Relaxed structures: InSb/In0.4375Al0.5625As0.125Sb0.875 on InAs0.125Sb0.875(001)

Each layer is strained to the substrate's lattice, and an alloy is one quasirandom cell.

Bulk In0.4375Al0.5625As0.125Sb0.875, strained in its (001) plane (9 Al, 2 As, 7 In and 14 Sb atoms), relaxed in r2SCAN+rVV10:
32
Lattice="9.1528 0 0 0 9.1528 0 0 0 12.0607" pbc="T T T"
In 4.607 0.076 0.642
Al 4.502 4.495 0.699
In 9.128 9.127 0.705
Al 0.097 4.586 0.774
As 2.323 4.553 2.043
Sb 6.847 4.648 2.135
Sb 2.306 0.018 2.243
Sb 6.851 9.075 2.337
In 2.309 2.434 3.704
In 2.326 6.718 3.672
In 6.848 2.347 3.786
Al 6.836 6.8 3.754
Sb 9.079 6.754 5.245
Sb 0.02 2.396 5.35
Sb 4.657 6.836 5.32
Sb 4.559 2.307 5.422
Al 4.601 4.6 6.823
Al 9.118 4.592 6.847
Al 4.593 9.122 6.817
In 9.131 9.136 6.835
Sb 2.298 4.664 8.22
Sb 6.841 4.565 8.327
Sb 2.385 9.077 8.341
Sb 6.76 0.024 8.449
In 2.391 2.338 9.849
Al 2.31 6.827 9.787
Al 6.841 6.814 9.815
Al 6.733 2.36 9.908
Sb 0.018 6.757 11.223
As 4.654 2.414 11.337
Sb 9.07 2.385 11.302
Sb 4.559 6.754 11.26

A superlattice of the two layers (12 Al, 3 As, 36 In and 45 Sb atoms), relaxed in r2SCAN:
96
Lattice="9.1528 0 0 0 9.1528 0 0 0 37.8405" pbc="T T T"
In 0.022 9.108 0.791
In 4.563 9.123 0.81
In 4.592 4.592 0.912
In 9.144 4.61 0.892
Sb 6.874 9.141 2.441
Sb 2.286 4.599 2.516
Sb 6.874 4.581 2.541
Sb 2.286 9.123 2.471
In 2.286 2.274 4.106
In 6.874 2.258 4.124
In 6.869 6.888 4.142
In 2.29 6.872 4.162
Sb 0.008 2.279 5.768
Sb 4.574 2.279 5.756
Sb 4.584 6.871 5.786
Sb 9.151 6.87 5.79
In 0.004 0.004 7.423
In 4.576 0.007 7.416
In 0.002 4.569 7.416
In 4.578 4.568 7.409
Sb 2.292 0.002 9.056
Sb 6.864 0.003 9.05
Sb 2.292 4.574 9.065
Sb 6.864 4.573 9.059
In 2.29 2.279 10.704
In 6.865 2.281 10.695
In 2.292 6.874 10.702
In 6.863 6.871 10.693
Sb 4.582 2.266 12.34
Sb 9.148 2.268 12.338
Sb 4.581 6.886 12.345
Sb 9.15 6.886 12.338
In 0.002 4.576 13.939
In 4.574 4.572 13.943
In 4.593 0.004 14.025
In 9.137 0.003 14.018
Sb 2.285 0.012 15.648
Sb 2.287 4.566 15.568
Sb 6.866 4.576 15.563
Sb 6.868 0.003 15.709
In 2.286 6.835 17.221
In 2.284 2.321 17.266
In 6.868 2.357 17.285
In 6.864 6.799 17.277
Sb 0.008 2.403 18.932
Sb 4.566 2.399 18.921
Sb 0.026 6.749 18.891
Sb 4.548 6.759 18.884
In 4.587 9.142 20.399
In 9.139 9.137 20.393
Al 0.11 4.594 20.484
Al 4.464 4.598 20.462
As 2.299 4.59 21.802
Sb 6.85 4.662 21.84
Sb 2.283 0.002 21.985
Sb 6.867 9.071 22.042
In 2.308 2.436 23.418
In 2.294 6.73 23.44
In 6.842 2.352 23.482
Al 6.854 6.805 23.47
Sb 4.664 6.84 25.025
Sb 9.06 6.755 24.999
Sb 4.561 2.307 25.126
Sb 0.012 2.399 25.054
Al 4.603 4.602 26.522
Al 4.597 9.123 26.52
Al 9.113 4.583 26.566
In 9.125 9.149 26.555
Sb 2.302 4.662 27.918
Sb 6.834 4.56 28.031
Sb 2.391 9.078 28.041
Sb 6.753 0.028 28.157
In 2.395 2.338 29.547
Al 2.314 6.825 29.479
Al 6.838 6.812 29.506
Al 6.727 2.361 29.608
Sb 0.016 6.756 30.9
As 4.656 2.416 31.034
Sb 9.067 2.383 30.987
Sb 4.561 6.749 30.952
In 4.615 0.074 32.385
In 9.124 9.122 32.445
Al 4.509 4.494 32.455
Al 0.095 4.587 32.506
As 2.312 4.548 33.769
Sb 6.864 4.648 33.889
Sb 2.309 0.018 33.967
Sb 6.851 9.069 34.082
In 2.289 2.434 35.429
In 2.322 6.714 35.382
In 6.875 2.342 35.532
Al 6.847 6.8 35.507
Sb 4.64 6.807 37.021
Sb 9.104 6.811 36.97
Sb 0.034 2.329 37.11
Sb 4.553 2.328 37.104
